Relaxed structures: InAs0.375P0.625/In0.875Ga0.125P on InP(001)

Each layer is strained to the substrate's lattice, and an alloy is one quasirandom cell.

A superlattice of the two layers (As11Ga3In45P37), relaxed in r2SCAN:
96
Lattice="8.3226 0 0 0 8.3226 0 0 0 35.4235" pbc="T T T"
In 8.286 0.006 0.689
In 8.286 4.158 0.73
In 4.202 4.172 0.769
In 4.202 8.315 0.758
As 2.061 8.314 2.248
P 6.265 8.317 2.243
As 2.069 4.171 2.267
P 6.257 4.169 2.262
In 6.25 2.077 3.715
In 6.285 6.247 3.747
In 2.077 2.077 3.8
In 2.036 6.247 3.833
As 4.185 2.079 5.319
As 8.301 2.08 5.327
As 4.182 6.245 5.311
P 8.299 6.244 5.308
In 8.315 4.212 6.834
In 8.315 8.273 6.834
In 4.167 4.165 6.883
In 4.167 8.32 6.884
P 2.063 4.178 8.329
P 6.259 4.177 8.331
P 2.063 8.307 8.325
P 6.258 8.307 8.327
In 2.03 2.078 9.781
In 6.289 2.078 9.766
In 2.075 6.245 9.828
In 6.247 6.245 9.811
As 4.17 2.077 11.286
P 8.31 2.07 11.298
P 4.173 6.247 11.278
P 8.311 6.252 11.296
In 8.281 4.163 12.747
In 4.205 4.212 12.788
In 4.205 8.272 12.803
In 8.282 8.32 12.787
As 2.068 4.181 14.277
P 6.256 4.181 14.28
As 2.085 8.303 14.321
P 6.24 8.303 14.321
In 6.217 2.1 15.746
In 2.107 2.101 15.829
In 6.27 6.222 15.809
In 2.048 6.221 15.89
As 8.301 2.079 17.306
P 8.3 6.241 17.339
As 4.185 2.183 17.402
As 4.179 6.138 17.406
In 8.313 4.189 18.829
In 8.314 8.292 18.831
In 4.169 0.001 18.857
Ga 4.169 4.161 18.87
P 2.172 4.154 20.209
P 6.148 4.162 20.217
P 2.073 0.007 20.294
P 6.249 -0.001 20.302
In 2.092 2.1 21.747
In 6.231 2.1 21.725
In 2.098 6.223 21.712
In 6.223 6.222 21.719
P 4.179 2.08 23.222
P 8.305 2.089 23.204
P -0.001 6.23 23.158
P 4.16 6.242 23.187
In 4.184 4.18 24.659
In 8.299 4.182 24.654
In 4.182 8.303 24.664
In 8.298 8.299 24.661
P 2.088 0 26.097
P 2.08 4.161 26.066
P 6.242 4.263 26.16
P 6.228 8.218 26.189
In 2.102 2.099 27.533
In 6.225 2.096 27.534
In 2.098 6.224 27.532
Ga 6.227 6.221 27.536
P 0.004 2.078 28.946
P 4.26 6.145 28.936
P 8.223 6.24 28.858
P 4.163 2.18 29.027
Ga 4.184 4.182 30.339
In 4.179 8.301 30.348
In 8.308 4.182 30.353
In 8.305 8.299 30.356
P 2.191 4.185 31.694
P 6.137 4.164 31.72
P 6.239 0.001 31.818
P 2.085 8.307 31.791
In 2.115 2.108 33.208
In 6.211 2.108 33.226
In 2.106 6.219 33.237
In 6.22 6.217 33.223
P 4.165 2.087 34.728
P 8.321 2.105 34.651
P 4.173 6.238 34.72
P 8.314 6.22 34.668
